Relaxed structures from a DFT study of C2H6 adsorbed on bare TiN(100)

They can include metastable forms and reference structures, such as a clean host or a free molecule. Learned potentials proposed many of the starting structures, and made any amorphous part.

A slab (C2H6N52Ti52), relaxed in r2SCAN+rVV10 with the first 52 atoms held:
112
Lattice="10.77 0 0 0 10.77 0 0 0 27" pbc="T T F"
N 0 0 5
Ti 2.071 0.414 5
N 4.142 0.828 5
Ti 6.213 1.243 5
N 8.285 1.657 5
Ti 10.356 2.071 5
N 1.657 2.485 5
Ti 3.728 2.9 5
N 5.799 3.314 5
Ti 7.87 3.728 5
N 9.941 4.142 5
Ti 1.243 4.557 5
N 3.314 4.971 5
Ti 5.385 5.385 5
N 7.456 5.799 5
Ti 9.527 6.213 5
N 0.828 6.628 5
Ti 2.9 7.042 5
N 4.971 7.456 5
Ti 7.042 7.87 5
N 9.113 8.285 5
Ti 0.414 8.699 5
N 2.485 9.113 5
Ti 4.557 9.527 5
N 6.628 9.941 5
Ti 8.699 10.356 5
Ti 0 0 7.112
N 2.071 0.414 7.112
Ti 4.142 0.828 7.112
N 6.213 1.243 7.112
Ti 8.285 1.657 7.112
N 10.356 2.071 7.112
Ti 1.657 2.485 7.112
N 3.728 2.9 7.112
Ti 5.799 3.314 7.112
N 7.87 3.728 7.112
Ti 9.941 4.142 7.112
N 1.243 4.557 7.112
Ti 3.314 4.971 7.112
N 5.385 5.385 7.112
Ti 7.456 5.799 7.112
N 9.527 6.213 7.112
Ti 0.828 6.628 7.112
N 2.9 7.042 7.112
Ti 4.971 7.456 7.112
N 7.042 7.87 7.112
Ti 9.113 8.285 7.112
N 0.414 8.699 7.112
Ti 2.485 9.113 7.112
N 4.557 9.527 7.112
Ti 6.628 9.941 7.112
N 8.699 10.356 7.112
N 0 -0.001 9.24
Ti 2.071 0.414 9.221
N 4.143 0.829 9.239
Ti 6.213 1.244 9.221
N 8.284 1.657 9.24
Ti 10.356 2.07 9.221
N 1.657 2.485 9.239
Ti 3.728 2.9 9.221
N 5.799 3.314 9.24
Ti 7.87 3.732 9.225
N 9.941 4.142 9.239
Ti 1.242 4.556 9.221
N 3.314 4.971 9.24
Ti 5.389 5.386 9.226
N 7.456 5.799 9.237
Ti 9.524 6.215 9.225
N 0.828 6.627 9.239
Ti 2.9 7.042 9.22
N 4.971 7.456 9.239
Ti 7.044 7.867 9.225
N 9.113 8.284 9.237
Ti 0.412 8.698 9.224
N 2.485 9.113 9.239
Ti 4.557 9.528 9.221
N 6.628 9.941 9.24
Ti 8.699 10.354 9.223
Ti 0 0 11.231
Ti 4.142 0.828 11.23
Ti 8.284 1.657 11.231
Ti 1.657 2.486 11.23
Ti 5.799 3.313 11.231
Ti 9.943 4.14 11.228
Ti 3.314 4.971 11.23
Ti 7.458 5.798 11.241
Ti 0.83 6.627 11.229
Ti 4.968 7.458 11.228
Ti 9.111 8.285 11.233
Ti 2.485 9.113 11.23
Ti 6.627 9.943 11.229
N 2.071 0.414 11.384
N 6.213 1.243 11.384
N 10.356 2.071 11.383
N 3.728 2.899 11.383
N 7.872 3.726 11.384
N 1.243 4.556 11.384
N 5.382 5.385 11.384
N 9.53 6.211 11.373
N 2.899 7.042 11.383
N 7.04 7.874 11.374
N 0.415 8.698 11.385
N 4.556 9.528 11.384
N 8.698 10.357 11.384
H 7.038 6.345 13.608
H 9.298 7.614 13.73
H 8.407 5.338 14.14
C 7.79 6.202 14.395
C 8.625 7.459 14.581
H 8.001 8.348 14.687
H 7.23 5.953 15.299
H 9.262 7.388 15.465

A slab (C2H6N52Ti52), relaxed in r2SCAN+rVV10 with the first 52 atoms held:
112
Lattice="10.77 0 0 0 10.77 0 0 0 27" pbc="T T F"
N 0 0 5
Ti 2.071 0.414 5
N 4.142 0.828 5
Ti 6.213 1.243 5
N 8.285 1.657 5
Ti 10.356 2.071 5
N 1.657 2.485 5
Ti 3.728 2.9 5
N 5.799 3.314 5
Ti 7.87 3.728 5
N 9.941 4.142 5
Ti 1.243 4.557 5
N 3.314 4.971 5
Ti 5.385 5.385 5
N 7.456 5.799 5
Ti 9.527 6.213 5
N 0.828 6.628 5
Ti 2.9 7.042 5
N 4.971 7.456 5
Ti 7.042 7.87 5
N 9.113 8.285 5
Ti 0.414 8.699 5
N 2.485 9.113 5
Ti 4.557 9.527 5
N 6.628 9.941 5
Ti 8.699 10.356 5
Ti 0 0 7.112
N 2.071 0.414 7.112
Ti 4.142 0.828 7.112
N 6.213 1.243 7.112
Ti 8.285 1.657 7.112
N 10.356 2.071 7.112
Ti 1.657 2.485 7.112
N 3.728 2.9 7.112
Ti 5.799 3.314 7.112
N 7.87 3.728 7.112
Ti 9.941 4.142 7.112
N 1.243 4.557 7.112
Ti 3.314 4.971 7.112
N 5.385 5.385 7.112
Ti 7.456 5.799 7.112
N 9.527 6.213 7.112
Ti 0.828 6.628 7.112
N 2.9 7.042 7.112
Ti 4.971 7.456 7.112
N 7.042 7.87 7.112
Ti 9.113 8.285 7.112
N 0.414 8.699 7.112
Ti 2.485 9.113 7.112
N 4.557 9.527 7.112
Ti 6.628 9.941 7.112
N 8.699 10.356 7.112
N -0.001 0 9.24
Ti 2.073 0.414 9.221
N 4.143 0.828 9.24
Ti 6.214 1.238 9.226
N 8.285 1.656 9.239
Ti 10.356 2.071 9.221
N 1.657 2.485 9.239
Ti 3.728 2.899 9.221
N 5.8 3.313 9.24
Ti 7.87 3.727 9.22
N 9.941 4.142 9.239
Ti 1.242 4.557 9.221
N 3.314 4.971 9.239
Ti 5.385 5.385 9.221
N 7.456 5.8 9.239
Ti 9.527 6.214 9.223
N 0.828 6.628 9.239
Ti 2.898 7.042 9.221
N 4.971 7.456 9.238
Ti 7.042 7.874 9.225
N 9.113 8.285 9.238
Ti 0.413 8.699 9.222
N 2.486 9.113 9.24
Ti 4.561 9.528 9.225
N 6.627 9.941 9.237
Ti 8.694 10.354 9.225
Ti 0.002 0 11.229
Ti 4.141 0.829 11.231
Ti 8.286 1.66 11.227
Ti 1.656 2.485 11.23
Ti 5.799 3.314 11.23
Ti 9.941 4.143 11.23
Ti 3.314 4.97 11.23
Ti 7.455 5.798 11.229
Ti 0.829 6.628 11.23
Ti 4.969 7.453 11.227
Ti 9.114 8.286 11.232
Ti 2.485 9.113 11.23
Ti 6.626 9.94 11.244
N 2.071 0.415 11.384
N 6.213 1.246 11.383
N 10.356 2.072 11.383
N 3.728 2.9 11.383
N 7.871 3.728 11.383
N 1.243 4.556 11.383
N 5.385 5.384 11.384
N 9.527 6.213 11.385
N 2.899 7.041 11.383
N 7.04 7.867 11.373
N 0.415 8.699 11.384
N 4.554 9.525 11.383
N 8.703 10.357 11.376
H 7.212 10.415 13.622
H 8.353 8.126 13.825
H 6.055 9.098 13.949
C 6.906 9.654 14.352
C 8.068 8.734 14.69
H 8.947 9.296 15.011
H 6.551 10.201 15.228
H 7.806 8.036 15.487

A slab (C2H6N52Ti52), relaxed in r2SCAN+rVV10 with the first 52 atoms held:
112
Lattice="10.77 0 0 0 10.77 0 0 0 27" pbc="T T F"
N 0 0 5
Ti 2.071 0.414 5
N 4.142 0.828 5
Ti 6.213 1.243 5
N 8.285 1.657 5
Ti 10.356 2.071 5
N 1.657 2.485 5
Ti 3.728 2.9 5
N 5.799 3.314 5
Ti 7.87 3.728 5
N 9.941 4.142 5
Ti 1.243 4.557 5
N 3.314 4.971 5
Ti 5.385 5.385 5
N 7.456 5.799 5
Ti 9.527 6.213 5
N 0.828 6.628 5
Ti 2.9 7.042 5
N 4.971 7.456 5
Ti 7.042 7.87 5
N 9.113 8.285 5
Ti 0.414 8.699 5
N 2.485 9.113 5
Ti 4.557 9.527 5
N 6.628 9.941 5
Ti 8.699 10.356 5
Ti 0 0 7.112
N 2.071 0.414 7.112
Ti 4.142 0.828 7.112
N 6.213 1.243 7.112
Ti 8.285 1.657 7.112
N 10.356 2.071 7.112
Ti 1.657 2.485 7.112
N 3.728 2.9 7.112
Ti 5.799 3.314 7.112
N 7.87 3.728 7.112
Ti 9.941 4.142 7.112
N 1.243 4.557 7.112
Ti 3.314 4.971 7.112
N 5.385 5.385 7.112
Ti 7.456 5.799 7.112
N 9.527 6.213 7.112
Ti 0.828 6.628 7.112
N 2.9 7.042 7.112
Ti 4.971 7.456 7.112
N 7.042 7.87 7.112
Ti 9.113 8.285 7.112
N 0.414 8.699 7.112
Ti 2.485 9.113 7.112
N 4.557 9.527 7.112
Ti 6.628 9.941 7.112
N 8.699 10.356 7.112
N 0 0 9.237
Ti 2.067 0.414 9.226
N 4.141 0.828 9.239
Ti 6.214 1.243 9.22
N 8.285 1.657 9.238
Ti 10.357 2.067 9.225
N 1.657 2.485 9.24
Ti 3.728 2.899 9.221
N 5.799 3.314 9.239
Ti 7.87 3.729 9.221
N 9.942 4.142 9.24
Ti 1.243 4.555 9.22
N 3.314 4.971 9.239
Ti 5.385 5.385 9.221
N 7.456 5.8 9.239
Ti 9.527 6.215 9.222
N 0.828 6.628 9.24
Ti 2.899 7.042 9.221
N 4.971 7.456 9.239
Ti 7.043 7.871 9.223
N 9.113 8.285 9.238
Ti 0.413 8.703 9.226
N 2.485 9.113 9.239
Ti 4.556 9.527 9.22
N 6.629 9.942 9.239
Ti 8.703 10.355 9.225
Ti 10.769 0.002 11.244
Ti 4.143 0.828 11.23
Ti 8.282 1.659 11.227
Ti 1.657 2.486 11.231
Ti 5.799 3.314 11.23
Ti 9.941 4.143 11.23
Ti 3.314 4.971 11.23
Ti 7.456 5.799 11.231
Ti 0.829 6.626 11.23
Ti 4.972 7.456 11.23
Ti 9.114 8.284 11.232
Ti 2.488 9.111 11.228
Ti 6.626 9.942 11.229
N 2.074 0.415 11.383
N 6.213 1.243 11.384
N 10.354 2.074 11.383
N 3.728 2.9 11.383
N 7.87 3.729 11.383
N 1.243 4.557 11.383
N 5.385 5.385 11.383
N 9.528 6.213 11.384
N 2.9 7.042 11.384
N 7.041 7.871 11.385
N 0.416 8.695 11.376
N 4.557 9.527 11.383
N 8.696 10.358 11.374
H 0.486 10.236 13.604
H 8.981 9.056 13.829
H 9.922 0.593 13.963
C 10.498 10.517 14.347
C 9.607 9.333 14.684
H 10.193 8.458 14.971
H 0.283 0.101 15.218
H 8.928 9.566 15.505

A slab (C2H6N52Ti52), relaxed in r2SCAN+rVV10 with the first 52 atoms held:
112
Lattice="10.77 0 0 0 10.77 0 0 0 27" pbc="T T F"
N 0 0 5
Ti 2.071 0.414 5
N 4.142 0.828 5
Ti 6.213 1.243 5
N 8.285 1.657 5
Ti 10.356 2.071 5
N 1.657 2.485 5
Ti 3.728 2.9 5
N 5.799 3.314 5
Ti 7.87 3.728 5
N 9.941 4.142 5
Ti 1.243 4.557 5
N 3.314 4.971 5
Ti 5.385 5.385 5
N 7.456 5.799 5
Ti 9.527 6.213 5
N 0.828 6.628 5
Ti 2.9 7.042 5
N 4.971 7.456 5
Ti 7.042 7.87 5
N 9.113 8.285 5
Ti 0.414 8.699 5
N 2.485 9.113 5
Ti 4.557 9.527 5
N 6.628 9.941 5
Ti 8.699 10.356 5
Ti 0 0 7.112
N 2.071 0.414 7.112
Ti 4.142 0.828 7.112
N 6.213 1.243 7.112
Ti 8.285 1.657 7.112
N 10.356 2.071 7.112
Ti 1.657 2.485 7.112
N 3.728 2.9 7.112
Ti 5.799 3.314 7.112
N 7.87 3.728 7.112
Ti 9.941 4.142 7.112
N 1.243 4.557 7.112
Ti 3.314 4.971 7.112
N 5.385 5.385 7.112
Ti 7.456 5.799 7.112
N 9.527 6.213 7.112
Ti 0.828 6.628 7.112
N 2.9 7.042 7.112
Ti 4.971 7.456 7.112
N 7.042 7.87 7.112
Ti 9.113 8.285 7.112
N 0.414 8.699 7.112
Ti 2.485 9.113 7.112
N 4.557 9.527 7.112
Ti 6.628 9.941 7.112
N 8.699 10.356 7.112
N 0 -0.001 9.24
Ti 2.071 0.414 9.222
N 4.142 0.829 9.239
Ti 6.214 1.244 9.221
N 8.284 1.657 9.24
Ti 10.355 2.07 9.221
N 1.657 2.485 9.239
Ti 3.728 2.9 9.221
N 5.799 3.314 9.24
Ti 7.87 3.731 9.225
N 9.941 4.142 9.239
Ti 1.242 4.556 9.221
N 3.314 4.971 9.239
Ti 5.387 5.385 9.224
N 7.456 5.799 9.237
Ti 9.524 6.215 9.225
N 0.828 6.628 9.239
Ti 2.899 7.042 9.22
N 4.971 7.456 9.239
Ti 7.045 7.869 9.225
N 9.113 8.284 9.237
Ti 0.412 8.698 9.224
N 2.485 9.113 9.239
Ti 4.557 9.528 9.221
N 6.628 9.941 9.239
Ti 8.699 10.353 9.225
Ti 0 0 11.231
Ti 4.142 0.828 11.23
Ti 8.284 1.657 11.231
Ti 1.657 2.486 11.23
Ti 5.799 3.314 11.231
Ti 9.943 4.141 11.229
Ti 3.314 4.971 11.23
Ti 7.454 5.801 11.237
Ti 0.83 6.627 11.229
Ti 4.968 7.457 11.229
Ti 9.114 8.283 11.237
Ti 2.485 9.113 11.23
Ti 6.626 9.944 11.228
N 2.071 0.414 11.383
N 6.213 1.243 11.383
N 10.356 2.071 11.383
N 3.728 2.9 11.383
N 7.871 3.727 11.385
N 1.243 4.556 11.384
N 5.383 5.386 11.384
N 9.531 6.213 11.374
N 2.899 7.042 11.384
N 7.038 7.871 11.373
N 0.416 8.698 11.384
N 4.556 9.528 11.384
N 8.697 10.357 11.385
H 8.101 5.767 13.667
H 8.427 8.351 13.654
H 6.769 6.683 14.402
H 9.758 7.443 14.403
C 7.829 6.439 14.49
C 8.697 7.687 14.485
H 7.965 5.861 15.407
H 8.558 8.276 15.394

A slab (C2H6N52Ti52), relaxed in rev-vdW-DF2 with the first 52 atoms held:
112
Lattice="10.7851 0 0 0 10.7851 0 0 0 27.0378" pbc="T T F"
N 0 0 5.007
Ti 2.074 0.415 5.007
N 4.148 0.829 5.007
Ti 6.222 1.245 5.007
N 8.297 1.659 5.007
Ti 10.37 2.074 5.007
N 1.659 2.489 5.007
Ti 3.733 2.904 5.007
N 5.807 3.319 5.007
Ti 7.881 3.733 5.007
N 9.955 4.148 5.007
Ti 1.245 4.563 5.007
N 3.319 4.978 5.007
Ti 5.393 5.393 5.007
N 7.466 5.807 5.007
Ti 9.54 6.222 5.007
N 0.829 6.637 5.007
Ti 2.904 7.052 5.007
N 4.978 7.466 5.007
Ti 7.052 7.881 5.007
N 9.126 8.297 5.007
Ti 0.415 8.711 5.007
N 2.489 9.126 5.007
Ti 4.563 9.54 5.007
N 6.637 9.955 5.007
Ti 8.711 10.37 5.007
Ti 0 0 7.122
N 2.074 0.415 7.122
Ti 4.148 0.829 7.122
N 6.222 1.245 7.122
Ti 8.297 1.659 7.122
N 10.37 2.074 7.122
Ti 1.659 2.489 7.122
N 3.733 2.904 7.122
Ti 5.807 3.319 7.122
N 7.881 3.733 7.122
Ti 9.955 4.148 7.122
N 1.245 4.563 7.122
Ti 3.319 4.978 7.122
N 5.393 5.393 7.122
Ti 7.466 5.807 7.122
N 9.54 6.222 7.122
Ti 0.829 6.637 7.122
N 2.904 7.052 7.122
Ti 4.978 7.466 7.122
N 7.052 7.881 7.122
Ti 9.126 8.297 7.122
N 0.415 8.711 7.122
Ti 2.489 9.126 7.122
N 4.563 9.54 7.122
Ti 6.637 9.955 7.122
N 8.711 10.37 7.122
Ti 2.074 0.415 9.23
Ti 6.222 1.246 9.23
Ti 10.37 2.073 9.23
Ti 3.733 2.904 9.231
Ti 7.881 3.736 9.233
Ti 1.244 4.563 9.23
Ti 5.396 5.393 9.234
N 7.467 5.807 9.249
Ti 9.537 6.223 9.234
Ti 2.904 7.052 9.229
Ti 7.053 7.878 9.234
Ti 0.414 8.711 9.232
Ti 4.563 9.541 9.23
Ti 8.711 10.369 9.231
N 0 0 9.253
N 4.148 0.83 9.252
N 8.296 1.66 9.254
N 1.659 2.489 9.252
N 5.807 3.319 9.253
N 9.955 4.148 9.252
N 3.319 4.978 9.253
N 0.829 6.637 9.253
N 4.978 7.467 9.252
N 9.126 8.296 9.25
N 2.489 9.126 9.253
N 6.637 9.955 9.253
Ti 0 0 11.245
Ti 4.148 0.829 11.245
Ti 8.296 1.659 11.245
Ti 1.66 2.489 11.245
Ti 5.807 3.318 11.245
Ti 9.957 4.147 11.242
Ti 3.318 4.978 11.245
Ti 0.831 6.637 11.244
Ti 4.975 7.468 11.243
Ti 9.125 8.297 11.245
Ti 2.488 9.126 11.245
Ti 6.637 9.957 11.245
Ti 7.467 5.806 11.253
N 2.074 0.415 11.397
N 6.222 1.244 11.397
N 10.371 2.074 11.397
N 3.733 2.903 11.397
N 7.883 3.732 11.397
N 1.245 4.562 11.398
N 5.39 5.392 11.397
N 9.543 6.221 11.39
N 2.903 7.052 11.397
N 7.051 7.885 11.392
N 0.415 8.711 11.398
N 4.562 9.541 11.397
N 8.711 10.371 11.398
H 7.018 6.363 13.695
H 9.299 7.542 13.903
H 8.339 5.223 14.109
C 7.767 6.095 14.464
C 8.675 7.279 14.775
H 8.097 8.17 15.058
H 7.194 5.774 15.347
H 9.367 7.049 15.599

A slab (C2H6N52Ti52), relaxed in vdW-DF2 with the first 52 atoms held:
112
Lattice="11.0371 0 0 0 11.0371 0 0 0 27.6696" pbc="T T F"
N 0 0 5.124
Ti 2.122 0.424 5.124
N 4.245 0.849 5.124
Ti 6.367 1.274 5.124
N 8.491 1.698 5.124
Ti 10.613 2.122 5.124
N 1.698 2.547 5.124
Ti 3.821 2.972 5.124
N 5.943 3.396 5.124
Ti 8.065 3.821 5.124
N 10.188 4.245 5.124
Ti 1.274 4.67 5.124
N 3.396 5.094 5.124
Ti 5.519 5.519 5.124
N 7.641 5.943 5.124
Ti 9.763 6.367 5.124
N 0.849 6.792 5.124
Ti 2.972 7.217 5.124
N 5.094 7.641 5.124
Ti 7.217 8.065 5.124
N 9.339 8.491 5.124
Ti 0.424 8.915 5.124
N 2.547 9.339 5.124
Ti 4.67 9.763 5.124
N 6.792 10.188 5.124
Ti 8.915 10.613 5.124
Ti 0 0 7.288
N 2.122 0.424 7.288
Ti 4.245 0.849 7.288
N 6.367 1.274 7.288
Ti 8.491 1.698 7.288
N 10.613 2.122 7.288
Ti 1.698 2.547 7.288
N 3.821 2.972 7.288
Ti 5.943 3.396 7.288
N 8.065 3.821 7.288
Ti 10.188 4.245 7.288
N 1.274 4.67 7.288
Ti 3.396 5.094 7.288
N 5.519 5.519 7.288
Ti 7.641 5.943 7.288
N 9.763 6.367 7.288
Ti 0.849 6.792 7.288
N 2.972 7.217 7.288
Ti 5.094 7.641 7.288
N 7.217 8.065 7.288
Ti 9.339 8.491 7.288
N 0.424 8.915 7.288
Ti 2.547 9.339 7.288
N 4.67 9.763 7.288
Ti 6.792 10.188 7.288
N 8.915 10.613 7.288
Ti 2.123 0.424 9.449
Ti 6.368 1.274 9.448
Ti 10.613 2.122 9.449
Ti 3.821 2.972 9.449
Ti 1.273 4.669 9.448
Ti 2.971 7.217 9.447
Ti 4.67 9.764 9.448
N 0 0 9.48
N 4.245 0.849 9.48
N 8.49 1.698 9.481
N 1.698 2.547 9.48
N 5.943 3.396 9.48
Ti 8.066 3.822 9.45
N 10.188 4.245 9.48
N 3.396 5.094 9.48
Ti 5.52 5.519 9.451
N 7.641 5.943 9.476
Ti 9.762 6.37 9.453
N 0.849 6.792 9.48
N 5.094 7.641 9.48
Ti 7.219 8.064 9.453
N 9.339 8.49 9.475
Ti 0.422 8.914 9.452
N 2.547 9.339 9.481
N 6.792 10.188 9.48
Ti 8.915 10.611 9.451
Ti 0 0.001 11.516
Ti 4.245 0.849 11.516
Ti 8.49 1.698 11.517
Ti 1.698 2.548 11.516
Ti 5.943 3.395 11.516
Ti 10.189 4.244 11.515
Ti 3.397 5.094 11.516
Ti 7.642 5.942 11.515
Ti 0.851 6.791 11.514
Ti 5.092 7.642 11.515
Ti 9.339 8.492 11.516
Ti 2.547 9.339 11.516
Ti 6.791 10.189 11.515
N 9.764 6.366 11.649
N 7.216 8.067 11.649
N 2.123 0.425 11.653
N 6.367 1.274 11.653
N 10.613 2.123 11.653
N 3.821 2.972 11.653
N 8.066 3.82 11.654
N 1.274 4.669 11.653
N 5.518 5.519 11.654
N 2.972 7.216 11.653
N 0.426 8.915 11.653
N 4.669 9.764 11.653
N 8.914 10.613 11.653
H 9.609 8.037 14.19
H 7.5 6.564 14.263
H 8.246 8.861 14.965
H 8.858 5.829 15.128
C 8.172 6.679 15.121
C 8.931 8.015 15.051
H 9.548 8.168 15.94
H 7.554 6.621 16.02
